Relaxed crystal structures

Sc3B4Sb (P-6m2), relaxed in r2SCAN:
{"group": "P-6m2", "cell": {"a": 3.21, "c": 11.655}, "sites": [["Sc", "1a", 0, 0, 0], ["Sc", "2g", 0, 0, 0.2932], ["B", "2h", "1/3", "2/3", 0.1511], ["B", "2i", "2/3", "1/3", 0.1529], ["Sb", "1d", "1/3", "2/3", 0.5]]}

Sc3B5Sb (P-6m2), relaxed in r2SCAN:
{"group": "P-6m2", "cell": {"a": 3.171, "c": 26.716}, "sites": [["Sc", "2g", 0, 0, 0.0658], ["Sc", "2g", 0, 0, 0.197], ["Sc", "2g", 0, 0, 0.3266], ["B", "1c", "1/3", "2/3", 0], ["B", "1e", "2/3", "1/3", 0], ["B", "2h", "1/3", "2/3", 0.1317], ["B", "2i", "2/3", "1/3", 0.1317], ["B", "2h", "1/3", "2/3", 0.2636], ["B", "2i", "2/3", "1/3", 0.2642], ["Sb", "2h", "1/3", "2/3", 0.4202]]}

Sc3B5Sb (P-3m1), relaxed in r2SCAN:
{"group": "P-3m1", "cell": {"a": 3.171, "c": 26.423}, "sites": [["Sc", "2c", 0, 0, 0.0665], ["Sc", "2c", 0, 0, 0.1992], ["Sc", "2c", 0, 0, 0.3302], ["B", "2d", "1/3", "2/3", 0], ["B", "2d", "1/3", "2/3", 0.1331], ["B", "2d", "1/3", "2/3", 0.8669], ["B", "2d", "1/3", "2/3", 0.2665], ["B", "2d", "1/3", "2/3", 0.7329], ["Sb", "2d", "1/3", "2/3", 0.4248]]}

BaSc4Ru3Sb (P4/nmm), relaxed in r2SCAN:
{"group": "P4/nmm", "origin": 2, "cell": {"a": 4.599, "c": 18.632}, "sites": [["Ru", "2c", 0.25, 0.25, 0.0001], ["Sc", "4f", 0.75, 0.25, 0.0839], ["Ru", "2c", 0.25, 0.25, 0.1717], ["Ru", "2c", 0.25, 0.25, 0.8262], ["Sc", "4f", 0.75, 0.25, 0.2497], ["Sb", "2c", 0.25, 0.25, 0.3645], ["Ba", "2c", 0.25, 0.25, 0.5778]]}

SrSc4Ru3Sb (P4/nmm), relaxed in r2SCAN:
{"group": "P4/nmm", "origin": 2, "cell": {"a": 4.572, "c": 18.116}, "sites": [["Ru", "2c", 0.25, 0.25, -0.0001], ["Sc", "4f", 0.75, 0.25, 0.0866], ["Ru", "2c", 0.25, 0.25, 0.1771], ["Ru", "2c", 0.25, 0.25, 0.8202], ["Sc", "4f", 0.75, 0.25, 0.2579], ["Sb", "2c", 0.25, 0.25, 0.38], ["Sr", "2c", 0.25, 0.25, 0.5755]]}

SrSc2W4Sb (Cmcm), relaxed in r2SCAN:
{"group": "Cmcm", "cell": {"a": 4.52, "b": 34.23, "c": 4.525}, "sites": [["W", "4c", 0, 0.0239, 0.25], ["W", "4c", 0, 0.476, 0.25], ["W", "4c", 0, 0.9335, 0.25], ["W", "4c", 0, 0.5677, 0.25], ["Sc", "4c", 0, 0.12, 0.25], ["Sc", "4c", 0, 0.3799, 0.25], ["Sb", "4c", 0, 0.8146, 0.25], ["Sr", "4c", 0, 0.7105, 0.25]]}

BaSrSc8Ru6Sb2 (P4mm), relaxed in r2SCAN:
{"group": "P4mm", "cell": {"a": 4.584, "c": 18.47}, "sites": [["Ru", "1a", 0, 0, -0.0001], ["Ru", "1b", 0.5, 0.5, 0], ["Sc", "2c", 0.5, 0, 0.0849], ["Ru", "1a", 0, 0, 0.1734], ["Ru", "1b", 0.5, 0.5, 0.1756], ["Sc", "2c", 0.5, 0, 0.2527], ["Sb", "1a", 0, 0, 0.3691], ["Ba", "1b", 0.5, 0.5, 0.4278], ["Sr", "1a", 0, 0, 0.5853], ["Sb", "1b", 0.5, 0.5, 0.6274], ["Sc", "2c", 0.5, 0, 0.7477], ["Ru", "1a", 0, 0, 0.8238], ["Ru", "1b", 0.5, 0.5, 0.8264], ["Sc", "2c", 0.5, 0, 0.9153]]}

BaSrSc8Os6Sb2 (P4mm), relaxed in r2SCAN:
{"group": "P4mm", "cell": {"a": 4.588, "c": 18.519}, "sites": [["Os", "1a", 0, 0, -0.0006], ["Os", "1b", 0.5, 0.5, 0], ["Sc", "2c", 0.5, 0, 0.0851], ["Os", "1a", 0, 0, 0.1729], ["Os", "1b", 0.5, 0.5, 0.1756], ["Sc", "2c", 0.5, 0, 0.2532], ["Sb", "1a", 0, 0, 0.37], ["Ba", "1b", 0.5, 0.5, 0.4278], ["Sr", "1a", 0, 0, 0.5845], ["Sb", "1b", 0.5, 0.5, 0.6263], ["Sc", "2c", 0.5, 0, 0.7467], ["Os", "1a", 0, 0, 0.8234], ["Os", "1b", 0.5, 0.5, 0.8264], ["Sc", "2c", 0.5, 0, 0.9145]]}

BaSrSc6Ti2Os6Sb2 (P4mm), relaxed in r2SCAN:
{"group": "P4mm", "cell": {"a": 4.502, "c": 18.814}, "sites": [["Os", "1a", 0, 0, 0], ["Os", "1b", 0.5, 0.5, 0.0005], ["Sc", "2c", 0.5, 0, 0.0907], ["Os", "1a", 0, 0, 0.1764], ["Os", "1b", 0.5, 0.5, 0.1791], ["Sc", "2c", 0.5, 0, 0.2584], ["Sb", "1a", 0, 0, 0.374], ["Ba", "1b", 0.5, 0.5, 0.4371], ["Sr", "1a", 0, 0, 0.594], ["Sb", "1b", 0.5, 0.5, 0.6376], ["Sc", "2c", 0.5, 0, 0.759], ["Os", "1a", 0, 0, 0.8411], ["Os", "1b", 0.5, 0.5, 0.8432], ["Ti", "2c", 0.5, 0, 0.9241]]}

BaSrSc6Ta2Os6Sb2 (P4mm), relaxed in r2SCAN:
{"group": "P4mm", "cell": {"a": 4.51, "c": 19.077}, "sites": [["Os", "1a", 0, 0, -0.0008], ["Os", "1b", 0.5, 0.5, 0], ["Sc", "2c", 0.5, 0, 0.0932], ["Os", "1a", 0, 0, 0.1752], ["Os", "1b", 0.5, 0.5, 0.1779], ["Sc", "2c", 0.5, 0, 0.2575], ["Sb", "1a", 0, 0, 0.3723], ["Ba", "1b", 0.5, 0.5, 0.4327], ["Sr", "1a", 0, 0, 0.5865], ["Sb", "1b", 0.5, 0.5, 0.6324], ["Sc", "2c", 0.5, 0, 0.7522], ["Os", "1a", 0, 0, 0.8377], ["Os", "1b", 0.5, 0.5, 0.8402], ["Ta", "2c", 0.5, 0, 0.9222]]}

BaSrSc6Ti2Os6Sb2 (P4/nmm), relaxed in r2SCAN:
{"group": "P4/nmm", "origin": 2, "cell": {"a": 4.504, "c": 37.399}, "sites": [["Ba", "2c", 0.25, 0.25, 0.9603], ["Sb", "2c", 0.25, 0.25, 0.0706], ["Sc", "4f", 0.75, 0.25, 0.1291], ["Os", "2c", 0.25, 0.25, 0.1703], ["Os", "2c", 0.25, 0.25, 0.8311], ["Sc", "4f", 0.75, 0.25, 0.2133], ["Os", "2c", 0.25, 0.25, 0.2589], ["Os", "2c", 0.25, 0.25, 0.7413], ["Ti", "4f", 0.75, 0.25, 0.2971], ["Os", "2c", 0.25, 0.25, 0.6622], ["Os", "2c", 0.25, 0.25, 0.3388], ["Sc", "4f", 0.75, 0.25, 0.3802], ["Sb", "2c", 0.25, 0.25, 0.5594], ["Sr", "2c", 0.25, 0.25, 0.4635]]}

BaSrSc6Ti2Os6Sb2 (Pmm2), relaxed in r2SCAN:
{"group": "Pmm2", "cell": {"a": 4.514, "b": 4.514, "c": 18.68}, "sites": [["Os", "1a", 0, 0, -0.0005], ["Os", "1d", 0.5, 0.5, 0], ["Sc", "1c", 0.5, 0, 0.0832], ["Ti", "1b", 0, 0.5, 0.0825], ["Os", "1a", 0, 0, 0.1654], ["Os", "1d", 0.5, 0.5, 0.1676], ["Sc", "1c", 0.5, 0, 0.2496], ["Sc", "1b", 0, 0.5, 0.2488], ["Sb", "1a", 0, 0, 0.3654], ["Ba", "1d", 0.5, 0.5, 0.4283], ["Sr", "1a", 0, 0, 0.5854], ["Sb", "1d", 0.5, 0.5, 0.6292], ["Sc", "1c", 0.5, 0, 0.7511], ["Sc", "1b", 0, 0.5, 0.7503], ["Os", "1a", 0, 0, 0.8316], ["Os", "1d", 0.5, 0.5, 0.8341], ["Ti", "1c", 0.5, 0, 0.9172], ["Sc", "1b", 0, 0.5, 0.9165]]}
